Relaxed structures from a DFT study of the bcc Mo(110) / about 5 Å of melt-quenched TiN / bcc Mo(110) junction

They can include metastable forms and reference structures, such as a clean host or a free molecule. Learned potentials proposed many of the starting structures, and made any amorphous part.

The stack (Mo120N19Ti19), relaxed in r2SCAN under constraints:
158
Lattice="8.9117 0 0 -4.4559 9.4523 0 0 0 38" pbc="T T F"
Mo 2.228 0 6.5
Mo 6.684 0 6.5
Mo 0 1.575 6.5
Mo 4.456 1.575 6.5
Mo 2.228 3.151 6.5
Mo 6.684 3.151 6.5
Mo 0 4.726 6.5
Mo 4.456 4.726 6.5
Mo -2.228 6.302 6.5
Mo 2.228 6.302 6.5
Mo 0 7.877 6.5
Mo 4.456 7.877 6.5
Mo 0 0 8.728
Mo 4.456 0 8.728
Mo 2.228 1.575 8.728
Mo 6.684 1.575 8.728
Mo 0 3.151 8.728
Mo 4.456 3.151 8.728
Mo -2.228 4.726 8.728
Mo 2.228 4.726 8.728
Mo 0 6.302 8.728
Mo 4.456 6.302 8.728
Mo -2.228 7.877 8.728
Mo 2.228 7.877 8.728
Mo 2.226 6.302 10.94
Mo 4.463 7.874 10.949
Mo -2.235 9.444 10.944
Mo 6.68 0.004 10.962
Mo 0.001 1.578 10.965
Mo 4.452 1.576 10.966
Mo 2.236 3.145 10.967
Mo 6.682 3.151 10.955
Mo -0.003 4.722 10.954
Mo 4.46 4.728 10.966
Mo -2.223 6.296 10.955
Mo 0 7.876 10.958
Mo 2.24 7.874 13.144
Mo 4.41 0.011 13.183
Mo 2.218 1.565 13.203
Mo 6.682 1.583 13.203
Mo -0.017 3.14 13.183
Mo 4.5 3.148 13.214
Mo -2.206 4.715 13.212
Mo 2.218 4.752 13.166
Mo -0.015 6.306 13.186
Mo 4.492 6.295 13.18
Mo -2.216 7.884 13.176
Mo 4.46 9.439 13.182
Mo 2.239 3.153 15.227
Mo 4.467 7.954 15.34
Mo 2.09 9.443 15.261
Mo 4.411 4.775 15.441
Mo 2.233 6.299 15.373
Mo 0.063 7.858 15.368
Mo 0.008 1.527 15.546
Mo 6.725 3.19 15.534
Mo 0.082 4.662 15.521
Mo -2.188 6.285 15.49
Mo -2.148 9.348 15.523
Mo 4.454 1.634 15.572
N 0.772 3.042 16.692
N 3.598 9.366 16.654
N 3.599 3.339 16.796
N 6.016 4.689 16.75
N -1.48 7.753 16.93
Ti 2.669 7.76 17.543
Ti 6.746 1.106 17.721
Ti 2.273 2.235 17.795
Ti -0.033 6.538 17.763
Ti 2.589 4.948 17.861
Ti -0.528 9.359 17.861
Ti 5.874 6.259 18.013
Ti 5.115 3.351 18.067
Ti -0.56 3.581 18.102
Ti 0.43 0.113 18.162
N 4.706 7.794 18.811
N -0.686 1.599 19.042
N -1.117 5.439 18.984
N 1.747 6.601 18.967
N 2.106 0.626 19.133
N 5.354 1.034 19.091
N 4.494 5.006 19.097
N 1.552 3.665 19.16
Ti 1.303 8.433 19.923
Ti 3.62 6.666 20.105
Ti 0.745 5.229 20.154
N -0.636 8.374 20.22
Ti 3.774 0.979 20.31
Ti 0.86 2.075 20.281
Ti 6.664 2.081 20.348
Ti 3.43 3.766 20.349
Ti -2.608 8.296 20.316
Ti 6.373 5.014 20.409
N -1.044 3.585 21.221
N 5.194 6.749 21.333
N 2.713 8.251 21.271
N 2.619 2.209 21.437
N 2.597 5.239 21.356
Mo -0.379 8.315 22.418
Mo 6.406 0.354 22.551
Mo 1.862 0.602 22.632
Mo 1.784 6.73 22.575
Mo 4.261 8.332 22.609
Mo -0.424 2.074 22.715
Mo 6.28 3.578 22.739
Mo 1.928 3.738 22.69
Mo -0.409 5.066 22.676
Mo 4.246 5.296 22.69
Mo 4.223 2.093 22.765
Mo -2.376 6.772 22.814
Mo 4.174 0.469 24.84
Mo 1.93 8.38 24.837
Mo 8.611 0.46 24.884
Mo 1.914 2.053 24.93
Mo 6.402 2.059 24.934
Mo -0.294 3.634 24.922
Mo 4.123 3.637 24.913
Mo 1.931 5.24 24.925
Mo 6.395 5.207 24.946
Mo -0.24 6.81 24.919
Mo 4.149 6.796 24.863
Mo -2.491 8.375 24.897
Mo 1.952 0.486 27.128
Mo 6.388 0.479 27.12
Mo -0.285 2.059 27.147
Mo 4.17 2.053 27.131
Mo 1.933 3.633 27.14
Mo 6.399 3.631 27.132
Mo -0.286 5.218 27.14
Mo 4.172 5.213 27.147
Mo -2.52 6.79 27.123
Mo 1.954 6.787 27.13
Mo -0.277 8.362 27.12
Mo 4.167 8.371 27.118
Mo 4.171 0.486 29.361
Mo 8.627 0.486 29.361
Mo 1.943 2.061 29.361
Mo 6.399 2.061 29.361
Mo -0.285 3.637 29.361
Mo 4.171 3.637 29.361
Mo 1.943 5.212 29.361
Mo 6.399 5.212 29.361
Mo -0.285 6.787 29.361
Mo 4.171 6.787 29.361
Mo -2.513 8.363 29.361
Mo 1.943 8.363 29.361
Mo 1.943 0.486 31.589
Mo 6.399 0.486 31.589
Mo -0.285 2.061 31.589
Mo 4.171 2.061 31.589
Mo 1.943 3.637 31.589
Mo 6.399 3.637 31.589
Mo -0.285 5.212 31.589
Mo 4.171 5.212 31.589
Mo -2.513 6.787 31.589
Mo 1.943 6.787 31.589
Mo -0.285 8.363 31.589
Mo 4.171 8.363 31.589

The stack (Mo120N19Ti19), relaxed in r2SCAN under constraints:
158
Lattice="8.9117 0 0 -4.4559 9.4523 0 0 0 38" pbc="T T F"
Mo 2.228 0 6.5
Mo 6.684 0 6.5
Mo 0 1.575 6.5
Mo 4.456 1.575 6.5
Mo 2.228 3.151 6.5
Mo 6.684 3.151 6.5
Mo 0 4.726 6.5
Mo 4.456 4.726 6.5
Mo -2.228 6.302 6.5
Mo 2.228 6.302 6.5
Mo 0 7.877 6.5
Mo 4.456 7.877 6.5
Mo 0 0 8.728
Mo 4.456 0 8.728
Mo 2.228 1.575 8.728
Mo 6.684 1.575 8.728
Mo 0 3.151 8.728
Mo 4.456 3.151 8.728
Mo -2.228 4.726 8.728
Mo 2.228 4.726 8.728
Mo 0 6.302 8.728
Mo 4.456 6.302 8.728
Mo -2.228 7.877 8.728
Mo 2.228 7.877 8.728
Mo -2.219 9.446 10.943
Mo 0.005 1.58 10.954
Mo 4.449 1.577 10.951
Mo 2.229 3.16 10.955
Mo 6.68 3.163 10.951
Mo -0.002 4.739 10.966
Mo 4.458 4.727 10.965
Mo -2.223 6.303 10.977
Mo 2.224 6.298 10.966
Mo 0 7.871 10.959
Mo 4.452 7.862 10.959
Mo 2.227 9.451 10.956
Mo 6.654 1.586 13.144
Mo 0.003 3.164 13.149
Mo -4.425 9.442 13.125
Mo 2.255 1.572 13.175
Mo 4.452 3.177 13.184
Mo -2.234 4.746 13.213
Mo 2.244 4.735 13.218
Mo 0 6.306 13.238
Mo 4.458 6.304 13.215
Mo -2.204 7.858 13.187
Mo 2.197 7.853 13.193
Mo -0.004 9.447 13.189
Mo 2.181 0.038 15.34
Mo -0.076 1.555 15.267
Mo 4.46 7.842 15.323
Mo 2.327 9.447 15.252
Mo 2.139 3.082 15.398
Mo 6.766 3.142 15.384
Mo 0.001 4.698 15.409
Mo 4.557 1.649 15.478
Mo 4.462 4.656 15.514
Mo -0.016 8.059 15.495
Mo 2.227 6.282 15.59
Mo -2.173 6.36 15.604
N 1.437 1.4 16.744
N 3.744 3.151 16.75
N 5.255 0.164 16.757
Ti 6.607 1.492 17.602
Ti -4.382 9.448 17.551
Ti -0.127 5.909 17.665
Ti 4.767 6.562 17.666
Ti 1.946 8.232 17.66
Ti 0.253 2.878 17.754
Ti 6.495 4.222 17.776
N -2.211 6.251 17.821
N 1.842 6.303 17.784
Ti 2.988 1.71 17.891
Ti 2.762 4.555 17.927
N 3.967 8.012 18.823
N -0.614 4.315 18.938
N -0.483 1.356 18.963
N 5.668 2.703 18.957
N 1.961 3.025 19.037
N 3.933 5.47 19.287
N 3.145 0.522 19.454
N 1.342 8.705 19.595
Ti 2.146 6.736 19.926
Ti 7.479 2.755 20.113
Ti 3.196 9.332 20.14
Ti 4.987 1.234 20.164
Ti 1.418 1.412 20.22
Ti 4.873 4.094 20.24
Ti -1.49 5.68 20.177
Ti -0.53 8.277 20.194
Ti 0.965 4.246 20.314
Ti 4.845 7.03 20.373
N 0.352 6.286 20.796
N -2.26 7.357 21.152
N 6.611 4.229 21.346
N 6.623 1.198 21.368
N 4.176 2.628 21.389
N 0.147 2.721 21.371
Mo -3.05 8.84 22.511
Mo 5.803 5.709 22.587
Mo -0.733 7.289 22.647
Mo 3.559 7.461 22.617
Mo 1.383 9.096 22.63
Mo 3.54 1.075 22.659
Mo 8.226 1.132 22.671
Mo 5.84 2.693 22.656
Mo -0.734 4.164 22.737
Mo 3.556 4.219 22.681
Mo 1.478 5.858 22.653
Mo 1.5 2.648 22.851
Mo 1.448 1.063 24.936
Mo 5.903 1.062 24.866
Mo -0.794 2.663 24.9
Mo 3.708 2.659 24.915
Mo 5.904 4.246 24.912
Mo -0.79 5.82 24.881
Mo 3.681 5.824 24.897
Mo -3.009 7.41 24.857
Mo 1.447 7.38 24.889
Mo -0.8 8.951 24.875
Mo 3.685 8.969 24.871
Mo 1.444 4.261 24.951
Mo 3.698 1.08 27.128
Mo 8.135 1.072 27.135
Mo 1.459 2.656 27.129
Mo 5.915 2.665 27.139
Mo -0.77 4.241 27.142
Mo 3.686 4.244 27.134
Mo 1.459 5.822 27.128
Mo 5.916 5.82 27.127
Mo -0.769 7.392 27.116
Mo 3.691 7.384 27.117
Mo -2.996 8.953 27.129
Mo 1.459 8.96 27.122
Mo 1.459 1.085 29.357
Mo 5.915 1.085 29.357
Mo -0.768 2.66 29.357
Mo 3.687 2.66 29.357
Mo 1.459 4.236 29.357
Mo 5.915 4.236 29.357
Mo -0.768 5.811 29.357
Mo 3.687 5.811 29.357
Mo -2.996 7.386 29.357
Mo 1.459 7.386 29.357
Mo -0.768 8.962 29.357
Mo 3.687 8.962 29.357
Mo 3.687 1.085 31.585
Mo 8.143 1.085 31.585
Mo 1.459 2.66 31.585
Mo 5.915 2.66 31.585
Mo -0.768 4.236 31.585
Mo 3.687 4.236 31.585
Mo 1.459 5.811 31.585
Mo 5.915 5.811 31.585
Mo -0.768 7.386 31.585
Mo 3.687 7.386 31.585
Mo -2.996 8.962 31.585
Mo 1.459 8.962 31.585

The stack (Mo120N19Ti19), relaxed in r2SCAN under constraints:
158
Lattice="8.9117 0 0 -4.4559 9.4523 0 0 0 38" pbc="T T F"
Mo 2.228 0 6.5
Mo 6.684 0 6.5
Mo 0 1.575 6.5
Mo 4.456 1.575 6.5
Mo 2.228 3.151 6.5
Mo 6.684 3.151 6.5
Mo 0 4.726 6.5
Mo 4.456 4.726 6.5
Mo -2.228 6.302 6.5
Mo 2.228 6.302 6.5
Mo 0 7.877 6.5
Mo 4.456 7.877 6.5
Mo 0 0 8.728
Mo 4.456 0 8.728
Mo 2.228 1.575 8.728
Mo 6.684 1.575 8.728
Mo 0 3.151 8.728
Mo 4.456 3.151 8.728
Mo -2.228 4.726 8.728
Mo 2.228 4.726 8.728
Mo 0 6.302 8.728
Mo 4.456 6.302 8.728
Mo -2.228 7.877 8.728
Mo 2.228 7.877 8.728
Mo 2.224 0 10.945
Mo 6.681 3.156 10.948
Mo 6.679 -0.001 10.952
Mo 0.003 1.579 10.953
Mo 4.448 1.58 10.952
Mo 2.236 3.155 10.958
Mo 0 4.729 10.966
Mo 4.456 4.719 10.972
Mo -2.224 6.299 10.965
Mo 2.231 6.296 10.955
Mo 0.005 7.875 10.956
Mo 4.458 7.866 10.956
Mo 6.688 1.594 13.124
Mo 4.46 9.438 13.148
Mo 2.228 1.573 13.181
Mo 0.026 3.161 13.198
Mo 4.487 3.155 13.22
Mo -2.224 4.729 13.196
Mo 2.253 4.72 13.221
Mo 0.022 6.308 13.207
Mo 4.465 6.282 13.185
Mo 2.235 7.839 13.179
Mo -2.208 7.883 13.196
Mo -0.029 9.45 13.169
Mo 2.204 9.421 15.214
Mo -0.081 1.525 15.339
Mo -2.279 6.398 15.332
Mo 2.225 0.075 15.403
Mo 4.604 1.455 15.403
Mo -0.051 4.824 15.403
Mo 2.391 6.173 15.442
Mo 2.339 3.106 15.485
Mo 6.752 3.119 15.502
Mo 4.479 7.942 15.469
Mo 4.63 4.713 15.562
Mo 0.101 7.861 15.648
N 7.945 0.108 16.728
N 1.406 1.619 16.727
N 1.523 4.572 16.728
N -0.651 9.424 16.743
N -0.812 6.342 16.795
N 7.091 3.078 17.562
N 4.928 4.78 17.645
Ti 2.397 8.121 17.676
Ti 3.139 1.461 17.827
Ti 0.253 3.1 17.822
Ti -2.033 5.014 17.807
Ti 6.137 1.479 17.94
Ti 4.664 6.73 17.878
Ti 0.526 0.299 17.991
Ti 3.132 4.391 18.001
Ti 0.759 5.885 17.975
Ti -1.298 8.009 18.149
N 2.693 6.26 18.662
N 4.599 2.04 18.876
N -2.66 6.585 19.126
N 2.319 0.25 19.157
N -0.269 4.591 19.168
N 1.709 9.207 19.168
N -0.244 1.646 19.251
Ti 4.46 0.462 20.177
Ti 1.467 7.473 20.291
N -0.606 7.976 20.29
Ti 7.709 0.277 20.391
Ti 1.5 1.671 20.443
Ti -1.079 3.117 20.423
Ti 1.596 4.576 20.399
Ti 4.599 5.62 20.413
Ti -1.087 5.991 20.351
Ti -2.801 8.226 20.378
N 6.463 4.667 21.231
N 6.558 1.633 21.293
N 2.646 3.095 21.334
N 2.747 6.115 21.312
Mo 5.771 3.17 22.511
Mo 3.585 7.704 22.507
Mo -0.838 7.967 22.493
Mo 5.769 0.123 22.65
Mo 3.455 4.61 22.639
Mo 5.859 6.26 22.65
Mo 3.458 1.683 22.668
Mo -3.173 9.435 22.706
Mo 8.047 1.535 22.82
Mo 1.146 3.118 22.826
Mo -0.88 4.72 22.77
Mo 1.224 6.265 22.764
Mo 1.313 1.533 24.942
Mo 5.727 1.548 24.906
Mo -0.997 3.124 24.937
Mo 3.522 3.102 24.923
Mo 1.318 4.71 24.938
Mo 5.716 4.701 24.883
Mo -0.95 6.286 24.916
Mo 3.543 6.293 24.895
Mo -3.147 7.857 24.875
Mo 1.3 7.853 24.869
Mo -0.916 9.408 24.884
Mo 3.515 9.404 24.907
Mo 3.523 1.548 27.142
Mo 7.976 1.542 27.14
Mo 1.284 3.121 27.14
Mo 5.738 3.121 27.147
Mo -0.939 4.708 27.133
Mo 3.529 4.706 27.141
Mo 1.294 6.286 27.137
Mo 5.749 6.274 27.131
Mo 3.525 7.847 27.129
Mo -0.928 7.86 27.123
Mo -3.16 9.412 27.135
Mo 1.292 9.425 27.138
Mo 1.293 1.546 29.366
Mo 5.749 1.546 29.366
Mo -0.935 3.122 29.366
Mo 3.521 3.122 29.366
Mo 1.293 4.697 29.366
Mo 5.749 4.697 29.366
Mo -0.935 6.272 29.366
Mo 3.521 6.272 29.366
Mo -3.163 7.848 29.366
Mo 1.293 7.848 29.366
Mo -0.935 9.423 29.366
Mo 3.521 9.423 29.366
Mo 3.521 1.546 31.594
Mo 7.977 1.546 31.594
Mo 1.293 3.122 31.594
Mo 5.749 3.122 31.594
Mo -0.935 4.697 31.594
Mo 3.521 4.697 31.594
Mo 1.293 6.272 31.594
Mo 5.749 6.272 31.594
Mo -0.935 7.848 31.594
Mo 3.521 7.848 31.594
Mo -3.163 9.423 31.594
Mo 1.293 9.423 31.594

One of the parted halves (Mo60N18Ti19), relaxed in r2SCAN with the first 24 atoms held:
97
Lattice="8.9117 0 0 -4.4559 9.4523 0 0 0 38" pbc="T T F"
Mo 2.228 0 6.5
Mo 6.684 0 6.5
Mo 0 1.575 6.5
Mo 4.456 1.575 6.5
Mo 2.228 3.151 6.5
Mo 6.684 3.151 6.5
Mo 0 4.726 6.5
Mo 4.456 4.726 6.5
Mo -2.228 6.302 6.5
Mo 2.228 6.302 6.5
Mo 0 7.877 6.5
Mo 4.456 7.877 6.5
Mo 0 0 8.728
Mo 4.456 0 8.728
Mo 2.228 1.575 8.728
Mo 6.684 1.575 8.728
Mo 0 3.151 8.728
Mo 4.456 3.151 8.728
Mo -2.228 4.726 8.728
Mo 2.228 4.726 8.728
Mo 0 6.302 8.728
Mo 4.456 6.302 8.728
Mo -2.228 7.877 8.728
Mo 2.228 7.877 8.728
Mo 2.227 6.302 10.939
Mo 4.463 7.875 10.947
Mo -2.236 9.444 10.942
Mo 6.682 0.005 10.962
Mo 0.001 1.574 10.972
Mo 4.456 1.578 10.964
Mo 2.233 3.144 10.969
Mo 6.686 3.15 10.959
Mo -0.007 4.717 10.951
Mo 4.463 4.727 10.967
Mo -2.225 6.296 10.955
Mo 0.002 7.875 10.957
Mo 2.27 7.879 13.14
Mo 4.421 0.015 13.17
Mo 2.214 1.565 13.2
Mo 6.688 1.583 13.218
Mo -0.025 3.142 13.207
Mo 4.498 3.146 13.211
Mo -2.209 4.716 13.225
Mo 2.21 4.75 13.157
Mo -0.014 6.293 13.172
Mo 4.488 6.292 13.177
Mo -2.229 7.885 13.172
Mo -4.452 9.446 13.192
Mo 2.226 3.154 15.219
Mo 0.108 7.846 15.268
Mo 2.101 9.45 15.293
Mo 4.387 4.743 15.418
Mo 2.239 6.298 15.365
Mo 4.464 7.944 15.391
Mo 0.061 4.673 15.543
Mo -2.195 6.279 15.484
Mo -2.17 9.363 15.489
Mo -0.004 1.517 15.64
Mo 4.46 1.641 15.552
Mo 6.709 3.198 15.565
N 0.794 3.107 16.712
N -1.388 7.899 16.732
N 3.6 9.313 16.72
N 3.562 3.326 16.8
N 5.975 4.654 16.755
Ti 2.59 7.699 17.573
Ti 2.262 2.154 17.745
Ti -0.239 6.57 17.725
Ti -0.357 9.411 17.697
Ti 6.769 1.056 17.775
Ti 2.485 4.912 17.852
Ti 5.348 6.182 17.861
Ti 5.075 3.249 18.115
Ti -0.524 3.387 18.151
Ti 0.445 0.012 18.251
N 1.541 6.568 18.916
N 2.251 0.407 18.999
N -1.731 6.102 18.975
N 4.629 7.737 18.994
N -0.646 1.397 19.177
N 1.634 3.621 19.17
N 4.405 4.897 19.175
N 5.335 0.997 19.259
Ti 0.937 8.374 19.728
Ti -2.24 7.746 19.985
Ti 6.742 2.169 20.196
Ti 0.867 5.165 20.209
Ti 3.55 0.92 20.335
Ti 0.775 2.305 20.343
Ti 6.396 4.918 20.279
Ti 3.94 6.436 20.36
N -0.805 3.736 20.527
Ti 3.23 3.731 20.516
N -0.608 8.512 20.817
N 2.471 5.294 21.24
N 5.692 6.522 21.152
N 2.444 2.139 21.316

One of the parted halves (Mo60N), relaxed in r2SCAN with the first 24 atoms held:
61
Lattice="8.9117 0 0 -4.4559 9.4523 0 0 0 38" pbc="T T F"
Mo 4.171 0.486 29.361
Mo 8.627 0.486 29.361
Mo 1.943 2.061 29.361
Mo 6.399 2.061 29.361
Mo -0.285 3.637 29.361
Mo 4.171 3.637 29.361
Mo 1.943 5.212 29.361
Mo 6.399 5.212 29.361
Mo -0.285 6.787 29.361
Mo 4.171 6.787 29.361
Mo -2.513 8.363 29.361
Mo 1.943 8.363 29.361
Mo 1.943 0.486 31.589
Mo 6.399 0.486 31.589
Mo -0.285 2.061 31.589
Mo 4.171 2.061 31.589
Mo 1.943 3.637 31.589
Mo 6.399 3.637 31.589
Mo -0.285 5.212 31.589
Mo 4.171 5.212 31.589
Mo -2.513 6.787 31.589
Mo 1.943 6.787 31.589
Mo -0.285 8.363 31.589
Mo 4.171 8.363 31.589
N 2.529 8.365 21.624
Mo 6.396 0.447 22.68
Mo 1.952 0.503 22.741
Mo -2.503 6.775 22.747
Mo 1.946 6.83 22.679
Mo 4.286 8.36 22.697
Mo -0.29 2.056 22.788
Mo 4.173 2.062 22.757
Mo 6.395 3.59 22.775
Mo 1.939 3.684 22.777
Mo -0.286 5.206 22.757
Mo 4.162 5.215 22.788
Mo -0.407 8.361 22.771
Mo 4.175 0.493 24.88
Mo 8.618 0.492 24.875
Mo 1.946 2.06 24.894
Mo 6.387 2.076 24.917
Mo -0.286 3.633 24.885
Mo 4.171 3.639 24.886
Mo 1.931 5.195 24.918
Mo 6.403 5.212 24.894
Mo -0.281 6.775 24.88
Mo 4.161 6.779 24.877
Mo -2.52 8.362 24.904
Mo 1.939 8.361 24.884
Mo 1.943 0.487 27.128
Mo 6.396 0.489 27.134
Mo -0.279 2.058 27.134
Mo 4.164 2.06 27.137
Mo 1.943 3.642 27.124
Mo 6.4 3.631 27.124
Mo -0.292 5.212 27.138
Mo 4.176 5.213 27.133
Mo -2.512 6.786 27.128
Mo 1.939 6.785 27.134
Mo -0.28 8.363 27.128
Mo 4.166 8.361 27.128

One of the parted halves (Mo60N), relaxed in r2SCAN with the first 24 atoms held:
61
Lattice="8.9117 0 0 -4.4559 9.4523 0 0 0 38" pbc="T T F"
Mo 2.228 0 6.5
Mo 6.684 0 6.5
Mo 0 1.575 6.5
Mo 4.456 1.575 6.5
Mo 2.228 3.151 6.5
Mo 6.684 3.151 6.5
Mo 0 4.726 6.5
Mo 4.456 4.726 6.5
Mo -2.228 6.302 6.5
Mo 2.228 6.302 6.5
Mo 0 7.877 6.5
Mo 4.456 7.877 6.5
Mo 0 0 8.728
Mo 4.456 0 8.728
Mo 2.228 1.575 8.728
Mo 6.684 1.575 8.728
Mo 0 3.151 8.728
Mo 4.456 3.151 8.728
Mo -2.228 4.726 8.728
Mo 2.228 4.726 8.728
Mo 0 6.302 8.728
Mo 4.456 6.302 8.728
Mo -2.228 7.877 8.728
Mo 2.228 7.877 8.728
Mo 2.221 0.003 10.955
Mo 6.69 0 10.951
Mo -0.001 1.574 10.96
Mo 4.458 1.572 10.955
Mo 2.232 3.152 10.961
Mo 6.679 3.15 10.96
Mo -0.001 4.728 10.961
Mo 4.459 4.728 10.954
Mo -2.222 6.301 10.951
Mo 2.222 6.3 10.955
Mo -0.001 7.882 10.964
Mo 4.455 7.871 10.964
Mo 8.908 0 13.194
Mo 2.236 1.568 13.213
Mo 6.679 1.567 13.209
Mo 0.006 3.151 13.184
Mo 4.459 3.152 13.205
Mo -2.233 4.737 13.209
Mo 2.237 4.734 13.211
Mo -0.005 6.301 13.194
Mo 4.467 6.318 13.17
Mo -2.227 7.88 13.203
Mo 2.227 7.874 13.203
Mo 0.011 9.437 13.172
Mo 2.231 0.004 15.301
Mo -0.009 1.557 15.347
Mo 6.804 3.151 15.318
Mo -0.01 4.737 15.342
Mo -2.228 6.306 15.332
Mo 2.235 6.298 15.3
Mo 4.459 7.829 15.311
Mo 0.003 7.922 15.314
Mo 2.225 9.45 15.332
Mo 4.458 1.614 15.409
Mo 2.113 3.153 15.392
Mo 4.452 4.683 15.409
N 3.869 3.147 16.465

One of the parted halves (Mo60N18Ti19), relaxed in r2SCAN with the first 24 atoms held:
97
Lattice="8.9117 0 0 -4.4559 9.4523 0 0 0 38" pbc="T T F"
Mo 1.459 1.085 29.357
Mo 5.915 1.085 29.357
Mo -0.768 2.66 29.357
Mo 3.687 2.66 29.357
Mo 1.459 4.236 29.357
Mo 5.915 4.236 29.357
Mo -0.768 5.811 29.357
Mo 3.687 5.811 29.357
Mo -2.996 7.386 29.357
Mo 1.459 7.386 29.357
Mo -0.768 8.962 29.357
Mo 3.687 8.962 29.357
Mo 3.687 1.085 31.585
Mo 8.143 1.085 31.585
Mo 1.459 2.66 31.585
Mo 5.915 2.66 31.585
Mo -0.768 4.236 31.585
Mo 3.687 4.236 31.585
Mo 1.459 5.811 31.585
Mo 5.915 5.811 31.585
Mo -0.768 7.386 31.585
Mo 3.687 7.386 31.585
Mo -2.996 8.962 31.585
Mo 1.459 8.962 31.585
N 4.819 0.797 16.869
N 1.507 1.455 16.945
N -1.988 5.991 16.959
Ti 0.142 0.231 17.45
Ti 6.454 1.61 17.457
Ti 3.262 1.673 17.724
Ti 6.576 4.224 17.722
Ti -0.237 5.92 17.746
N 1.596 6.727 17.671
Ti 1.015 8.586 17.656
Ti 0.533 2.945 17.803
Ti 2.62 5.093 18.008
Ti 5.527 6.656 18.058
N -0.676 1.509 18.62
N 5.614 2.776 18.841
N 4.693 8.375 18.813
N 2.212 3.281 18.921
N -0.692 4.383 18.914
N 3.228 0.587 19.296
N 3.818 5.841 19.28
N 1.304 8.821 19.539
Ti 7.715 0.008 19.895
Ti 2 6.958 19.905
Ti 7.491 2.81 20.047
Ti 4.76 4.235 20.037
Ti 5.049 1.287 20.099
Ti -0.657 8.372 20.235
Ti 0.937 4.37 20.282
Ti -1.535 5.717 20.339
Ti 4.832 7.175 20.411
Ti 2.229 1.89 20.459
N 0.33 6.406 20.803
N 6.695 1.191 21.297
N 0.217 2.721 21.292
N 4.094 2.651 21.259
N 6.503 4.211 21.296
N -2.278 7.385 21.306
Mo 8.29 1.142 22.598
Mo 5.801 2.682 22.578
Mo 3.533 4.193 22.619
Mo 5.764 5.694 22.616
Mo 3.556 7.473 22.649
Mo -3.011 8.89 22.599
Mo 1.451 9.114 22.599
Mo 3.609 1.044 22.71
Mo -0.764 4.144 22.679
Mo 1.453 5.87 22.658
Mo -0.717 7.297 22.711
Mo 1.478 2.698 22.904
Mo 5.926 1.066 24.848
Mo -0.809 2.659 24.884
Mo 3.714 2.678 24.921
Mo 5.896 4.237 24.89
Mo -0.807 5.817 24.877
Mo 3.664 5.821 24.893
Mo -3.007 7.406 24.884
Mo 1.457 7.385 24.896
Mo -0.771 8.95 24.894
Mo 3.681 8.968 24.872
Mo 1.459 1.063 24.956
Mo 1.432 4.268 24.951
Mo 3.707 1.082 27.133
Mo 8.137 1.074 27.131
Mo 1.456 2.657 27.131
Mo 5.915 2.664 27.135
Mo -0.777 4.233 27.135
Mo 3.684 4.243 27.129
Mo 1.453 5.82 27.13
Mo 5.911 5.817 27.126
Mo -0.767 7.388 27.122
Mo 3.694 7.385 27.118
Mo -2.996 8.954 27.131
Mo 1.463 8.96 27.124

One of the parted halves (Mo60N18Ti19, net moment 1.7 μB), relaxed in r2SCAN with the first 24 atoms held:
97
Lattice="8.9117 0 0 -4.4559 9.4523 0 0 0 38" pbc="T T F"
Mo 1.459 1.085 29.357
Mo 5.915 1.085 29.357
Mo -0.768 2.66 29.357
Mo 3.687 2.66 29.357
Mo 1.459 4.236 29.357
Mo 5.915 4.236 29.357
Mo -0.768 5.811 29.357
Mo 3.687 5.811 29.357
Mo -2.996 7.386 29.357
Mo 1.459 7.386 29.357
Mo -0.768 8.962 29.357
Mo 3.687 8.962 29.357
Mo 3.687 1.085 31.585
Mo 8.143 1.085 31.585
Mo 1.459 2.66 31.585
Mo 5.915 2.66 31.585
Mo -0.768 4.236 31.585
Mo 3.687 4.236 31.585
Mo 1.459 5.811 31.585
Mo 5.915 5.811 31.585
Mo -0.768 7.386 31.585
Mo 3.687 7.386 31.585
Mo -2.996 8.962 31.585
Mo 1.459 8.962 31.585
N 4.811 0.794 16.863
N 1.509 1.453 16.951
N -2.001 5.966 16.966
Ti 6.443 1.597 17.441
Ti 0.144 0.232 17.453
Ti 3.26 1.677 17.723
Ti 6.606 4.194 17.699
N 1.587 6.724 17.662
Ti 0.975 8.565 17.655
Ti 0.53 2.939 17.817
Ti -0.246 5.918 17.755
Ti 2.608 5.083 17.996
Ti 5.47 6.615 18.035
N -0.673 1.499 18.634
N 5.634 2.764 18.849
N 4.686 8.352 18.798
N 2.219 3.283 18.93
N -0.684 4.377 18.926
N 3.238 0.582 19.292
N 3.801 5.835 19.283
N 1.322 8.834 19.513
Ti 2.003 6.952 19.888
Ti 3.268 9.445 19.905
Ti 4.759 4.224 20.014
Ti 5.048 1.288 20.109
Ti 7.496 2.808 20.06
Ti -0.65 8.373 20.248
Ti 0.945 4.37 20.291
Ti -1.527 5.714 20.341
Ti 4.829 7.161 20.404
Ti 2.231 1.881 20.456
N 0.337 6.415 20.807
N 6.695 1.187 21.299
N 0.22 2.718 21.295
N 4.095 2.66 21.257
N 6.502 4.209 21.294
N -2.278 7.381 21.294
Mo 8.292 1.141 22.597
Mo 5.802 2.679 22.578
Mo 3.535 4.192 22.622
Mo 5.764 5.691 22.611
Mo 3.557 7.476 22.65
Mo -3.012 8.886 22.591
Mo 1.449 9.116 22.598
Mo 3.607 1.041 22.711
Mo -0.765 4.143 22.681
Mo 1.454 5.873 22.658
Mo -0.72 7.294 22.711
Mo 1.482 2.697 22.904
Mo 5.925 1.066 24.85
Mo -0.809 2.658 24.884
Mo 3.714 2.679 24.922
Mo 5.896 4.237 24.889
Mo -0.807 5.816 24.878
Mo 3.664 5.822 24.893
Mo -3.007 7.405 24.883
Mo 1.456 7.384 24.896
Mo -0.772 8.95 24.893
Mo 3.681 8.967 24.871
Mo 1.458 1.063 24.956
Mo 1.432 4.268 24.95
Mo 3.706 1.081 27.133
Mo 8.137 1.074 27.131
Mo 1.456 2.657 27.13
Mo 5.915 2.664 27.135
Mo -0.777 4.233 27.135
Mo 3.684 4.242 27.129
Mo 1.453 5.82 27.13
Mo 5.911 5.817 27.126
Mo -0.768 7.387 27.123
Mo 3.693 7.385 27.118
Mo -2.996 8.954 27.131
Mo 1.462 8.96 27.124
